Relaxed structures: P4/nmm SrHCl(001) on P4/nmm LaSF(001)

5 cells of SrHCl(001) on 5 of LaSF(001), with [1-20] along [120]; the film is strained by −1.1% and −1.1% in the plane and +1.4% along its normal. The learned potential PET-MAD placed the film on the substrate, for up to three pairs of terminations. DFT then relaxed up to 6 Å on each side of the interface, with the rest of the substrate held and the rest of the film rigid, and the same atoms of each slab alone.

The interface (30 Cl, 30 F, 30 H, 30 La, 30 S and 30 Sr atoms), relaxed in r2SCAN+rVV10:
180
Lattice="4.0386 8.0772 0 -8.0772 4.0386 0 0 0 56" pbc="T T F"
S -6.056 4.04 7.55
S -2.017 4.04 7.55
S -6.056 8.078 7.55
S -2.017 8.078 7.55
S 2.022 8.078 7.55
La 0.004 2.014 8.446
La -4.034 6.053 8.446
La 0.004 6.053 8.446
La -4.034 10.092 8.446
La 0.004 10.092 8.446
F -2.017 2.016 10.061
F -4.033 4.034 10.063
F 0.006 4.034 10.063
F -6.055 6.054 10.061
F -2.017 6.054 10.061
F 2.022 6.054 10.061
F -4.033 8.072 10.063
F 0.006 8.072 10.063
F -2.017 10.093 10.061
F -4.033 12.111 10.063
La -6.056 4.037 11.667
La -2.017 4.037 11.667
La -6.056 8.076 11.667
La -2.017 8.076 11.667
La 2.022 8.076 11.667
S -4.039 2.019 12.491
S 0 2.019 12.491
S -4.039 6.058 12.491
S 0 6.058 12.491
S -4.039 10.097 12.491
S -6.058 4.039 14.596
S -2.019 4.039 14.596
S 2.019 4.039 14.596
S -2.019 8.077 14.596
S 2.019 8.077 14.596
La -4.039 2.019 15.418
La 0 2.019 15.418
La -4.039 6.058 15.418
La 0 6.058 15.418
La -4.039 10.097 15.418
F 0 0 17.01
F -2.019 2.019 17.01
F -4.039 4.039 17.01
F 0 4.039 17.01
F -6.058 6.058 17.01
F -2.019 6.058 17.01
F 2.019 6.058 17.01
F -4.039 8.077 17.01
F 0 8.077 17.01
F -2.019 10.096 17.01
La -6.058 4.039 18.601
La -2.019 4.039 18.601
La 2.019 4.039 18.601
La -2.019 8.077 18.601
La 2.019 8.077 18.601
S -4.039 2.019 19.423
S 0 2.019 19.423
S -4.039 6.058 19.423
S 0 6.058 19.423
S -4.039 10.097 19.423
S -6.058 4.039 21.529
S -2.019 4.039 21.529
S 2.019 4.039 21.529
S -2.019 8.077 21.529
S 2.019 8.077 21.529
La -4.04 6.059 22.33
La 0.002 10.089 22.349
La -0.005 2.015 22.356
La 0.009 6.059 22.354
La -4.043 10.104 22.362
F 0.004 0.019 23.919
F -2.045 2.022 23.935
F -0.003 4.032 23.922
F 2.026 6.053 23.922
F -4.032 8.057 23.944
F -0.003 8.062 23.937
F -2.009 10.098 23.92
F -4.041 4.057 23.959
F -6.035 6.061 23.952
F -2.031 6.051 23.952
La -6.058 4.043 25.516
La -2.018 4.035 25.5
La -6.051 8.076 25.524
La -2.016 8.075 25.508
La 2.015 8.079 25.605
S -4.021 10.138 26.345
S -0.035 2.026 26.369
S 0.047 6.016 26.385
S -0.037 10.06 26.405
S -4.028 6.083 26.505
Cl 1.986 8.352 29.134
Cl 1.208 2.856 29.423
Cl -4.563 3.614 29.421
Cl -1.325 5.983 29.489
Cl -3.647 9.181 29.526
Sr -1.673 3.172 30.472
Sr -7.333 3.982 30.475
Sr 1.557 5.605 30.475
Sr -4.103 6.4 30.471
Sr -0.857 8.829 30.474
H -0.485 1.548 31.851
H -3.266 1.939 31.852
H -0.064 4.379 31.89
H -2.894 4.761 31.897
H -5.733 5.194 31.896
H 3.156 6.84 31.873
H 0.374 7.234 31.87
H -2.463 7.611 31.913
H -5.317 8.028 31.911
H -2.067 10.451 31.895
Sr 1.154 2.772 33.294
Sr -4.503 3.578 33.295
Sr -1.272 5.999 33.284
Sr 1.962 8.423 33.328
Sr -3.691 9.229 33.277
Cl -1.674 3.173 34.341
Cl -7.328 3.981 34.341
Cl 1.557 5.596 34.341
Cl -4.097 6.404 34.341
Cl -0.866 8.827 34.341
Cl 1.155 2.77 36.407
Cl -4.499 3.577 36.407
Cl -1.268 6 36.407
Cl 1.963 8.424 36.407
Cl -3.691 9.231 36.407
Sr -1.673 3.173 37.466
Sr -7.327 3.981 37.466
Sr 1.557 5.596 37.466
Sr -4.097 6.404 37.466
Sr -0.866 8.827 37.466
H -0.465 1.558 38.894
H -3.289 1.961 38.893
H -0.058 4.384 38.893
H -2.888 4.789 38.894
H -5.712 5.192 38.893
H 3.173 6.807 38.893
H 0.343 7.212 38.894
H -2.481 7.615 38.893
H -5.311 8.02 38.894
H -2.08 10.443 38.894
Sr 1.153 2.769 40.32
Sr -4.501 3.577 40.32
Sr -1.27 6 40.32
Sr 1.96 8.423 40.32
Sr -3.694 9.231 40.32
Cl -1.674 3.173 41.378
Cl -7.328 3.981 41.378
Cl 1.557 5.596 41.378
Cl -4.097 6.404 41.378
Cl -0.866 8.827 41.378
Cl 1.155 2.77 43.444
Cl -4.499 3.577 43.444
Cl -1.268 6 43.444
Cl 1.963 8.424 43.444
Cl -3.691 9.231 43.444
Sr -1.679 3.174 44.518
Sr -7.333 3.982 44.518
Sr 1.552 5.597 44.518
Sr -4.102 6.405 44.518
Sr -0.871 8.828 44.518
H -0.466 1.558 45.935
H -3.295 1.962 45.935
H -0.064 4.386 45.935
H -2.889 4.789 45.935
H -5.718 5.193 45.935
H 3.167 6.809 45.935
H 0.342 7.212 45.935
H -2.487 7.616 45.935
H -5.312 8.02 45.935
H -2.081 10.443 45.935
Sr 1.152 2.771 47.354
Sr -4.502 3.578 47.354
Sr -1.272 6.001 47.354
Sr 1.959 8.425 47.354
Sr -3.695 9.232 47.354
Cl -1.675 3.176 48.495
Cl -7.329 3.984 48.495
Cl 1.556 5.599 48.495
Cl -4.098 6.407 48.495
Cl -0.867 8.83 48.495

The strained slab of P4/nmm SrHCl(001) alone (30 Cl, 30 H and 30 Sr atoms), relaxed in r2SCAN+rVV10:
90
Lattice="4.0386 8.0772 0 -8.0772 4.0386 0 0 0 33.6" pbc="T T F"
Cl 1.156 2.767 7.197
Cl -4.498 3.574 7.197
Cl -1.267 5.997 7.197
Cl 1.963 8.421 7.197
Cl -3.691 9.228 7.197
Sr -1.673 3.17 8.336
Sr -7.327 3.978 8.336
Sr 1.558 5.593 8.336
Sr -4.096 6.401 8.336
Sr -0.865 8.824 8.336
H -0.464 1.552 9.757
H -3.291 1.955 9.757
H -0.06 4.378 9.757
H -2.888 4.783 9.757
H -5.714 5.186 9.757
H 3.171 6.801 9.757
H 0.343 7.206 9.757
H -2.483 7.609 9.757
H -5.311 8.014 9.757
H -2.08 10.437 9.757
Sr 1.154 2.763 11.176
Sr -4.5 3.571 11.176
Sr -1.269 5.994 11.176
Sr 1.962 8.417 11.176
Sr -3.692 9.225 11.176
Cl -1.673 3.166 12.25
Cl -7.327 3.974 12.25
Cl 1.558 5.589 12.25
Cl -4.096 6.397 12.25
Cl -0.865 8.82 12.25
Cl 1.156 2.763 14.316
Cl -4.498 3.57 14.316
Cl -1.267 5.993 14.316
Cl 1.964 8.417 14.316
Cl -3.69 9.224 14.316
Sr -1.673 3.166 15.375
Sr -7.327 3.974 15.375
Sr 1.558 5.589 15.375
Sr -4.096 6.397 15.375
Sr -0.865 8.82 15.375
H -0.464 1.551 16.803
H -3.288 1.954 16.802
H -0.058 4.377 16.802
H -2.887 4.782 16.803
H -5.712 5.185 16.802
H 3.173 6.8 16.802
H 0.344 7.205 16.803
H -2.481 7.608 16.802
H -5.31 8.013 16.803
H -2.079 10.436 16.803
Sr 1.153 2.762 18.229
Sr -4.501 3.57 18.229
Sr -1.27 5.993 18.229
Sr 1.961 8.416 18.229
Sr -3.693 9.224 18.229
Cl -1.673 3.166 19.287
Cl -7.327 3.974 19.287
Cl 1.558 5.589 19.287
Cl -4.096 6.397 19.287
Cl -0.865 8.82 19.287
Cl 1.156 2.763 21.353
Cl -4.498 3.57 21.353
Cl -1.267 5.993 21.353
Cl 1.964 8.417 21.353
Cl -3.69 9.224 21.353
Sr -1.678 3.167 22.427
Sr -7.332 3.975 22.427
Sr 1.552 5.59 22.427
Sr -4.102 6.398 22.427
Sr -0.871 8.821 22.427
H -0.465 1.551 23.844
H -3.294 1.955 23.843
H -0.063 4.379 23.843
H -2.888 4.782 23.844
H -5.717 5.186 23.843
H 3.168 6.802 23.843
H 0.343 7.205 23.844
H -2.486 7.609 23.843
H -5.311 8.013 23.844
H -2.08 10.436 23.844
Sr 1.152 2.764 25.262
Sr -4.502 3.571 25.262
Sr -1.271 5.994 25.262
Sr 1.96 8.418 25.262
Sr -3.694 9.225 25.262
Cl -1.674 3.169 26.403
Cl -7.328 3.977 26.403
Cl 1.557 5.592 26.403
Cl -4.097 6.4 26.403
Cl -0.866 8.823 26.403
